Relaxed surfaces of HgN2Th2 (I4/mmm)

Miller indices refer to the conventional cell with roughly a = 4.0 Å, c = 12.8 Å. A slab's termination, or an adsorbate's site, needn't be the most stable one. Unless it was free, the lattice is the bulk crystal's, which may come from another functional.

A (107) slab (7 Hg, 14 N and 14 Th atoms), relaxed in r2SCAN with the first 14 atoms held:
35
Lattice="4.1532 0 0 -2.0766 15.8404 0 0 0 27.7841" pbc="T T F"
Th 0 1.694 11.723
Th 0 10.93 12.149
N 0 13.28 12.348
Hg 2.077 4.407 12.761
N 2.077 11.374 13.174
Th 2.077 13.723 13.373
Th 0 7.119 13.799
N 0 9.469 13.999
Hg 2.077 0.596 14.411
N 2.077 7.563 14.824
Th 2.077 9.912 15.023
Th 0 3.308 15.45
N 0 5.657 15.649
Hg 0 12.625 16.062
Hg 2.076 15.818 7.945
Th 2.077 2.755 8.892
N 2.077 5.041 9.195
Hg 2.077 12.124 9.536
N 0 3.174 9.852
Th 0 5.469 10.055
Th 0 14.745 10.515
N 2.077 1.284 10.66
Hg 2.077 8.204 11.22
N 2.077 15.193 11.499
N 2.077 3.78 16.57
Th 2.077 6.164 16.639
Th 2.077 15.316 17.049
N 0 1.84 17.361
Hg 0 8.838 17.549
N 0 15.737 18.169
Th 2.077 2.229 18.26
Th 2.077 11.492 18.667
N 2.077 13.814 18.917
N 0 11.928 19.543
Th 0 14.161 19.863

A (001) slab (4 Hg, 8 N and 8 Th atoms), relaxed in r2SCAN:
20
Lattice="4.1532 0 0 0 8.3064 0 0 0 28.2087" pbc="T T F"
Hg 0 0 7.928
Th 2.077 2.034 9.872
Th 2.077 6.273 9.872
N 0 2.064 10.932
N 2.077 4.153 10.854
N 0 6.242 10.932
N 2.077 0 10.963
Th 0 0 12.117
Th 0 4.153 12.05
Hg 2.077 2.121 14.104
Hg 2.077 6.186 14.104
Th 0 0 16.092
Th 0 4.153 16.158
N 2.077 0 17.246
N 0 2.064 17.276
N 0 6.242 17.276
N 2.077 4.153 17.355
Th 2.077 2.034 18.337
Th 2.077 6.273 18.337
Hg 0 0 20.281

A (102) slab (6 Hg, 12 N and 12 Th atoms), relaxed in r2SCAN with the first 13 atoms held:
30
Lattice="4.1532 0 0 0 15.0821 0 0 0 26.0197" pbc="T T F"
N 0 1.483 11.277
N 0 9.024 11.277
Hg 0 12.795 11.277
Th 2.077 9.956 11.891
Th 0 6.949 12.395
N 2.077 0.34 13.01
Hg 2.077 4.11 13.01
N 2.077 7.881 13.01
Th 0 1.271 13.625
Th 2.077 13.346 14.128
N 0 6.737 14.743
Hg 0 10.507 14.743
N 0 14.278 14.743
N 0 11.175 7.926
Hg 0 14.72 8.052
Th 2.077 12.004 8.39
Th 0 9.106 8.981
N 2.077 10.029 9.524
N 2.077 2.693 9.694
Hg 2.077 6.358 9.732
Th 0 3.492 10.167
Th 2.077 0.577 10.653
Th 2.077 7.652 15.344
Th 0 4.738 15.858
Hg 2.077 1.855 16.293
N 2.077 5.559 16.343
N 2.077 13.254 16.502
Th 0 14.198 17.038
Th 2.077 11.308 17.601
N 0 12.113 18.089
